Relaxed crystal structures

Ta4Ga2N (Pbam), relaxed in r2SCAN:
{"group": "Pbam", "cell": {"a": 7.206, "b": 9.857, "c": 3.04}, "sites": [["Ta", "4g", 0.1818, 0.08, 0], ["Ta", "4h", 0.1389, 0.8024, 0.5], ["Ga", "4g", 0.0621, 0.3734, 0], ["N", "2b", 0, 0, 0.5]]}
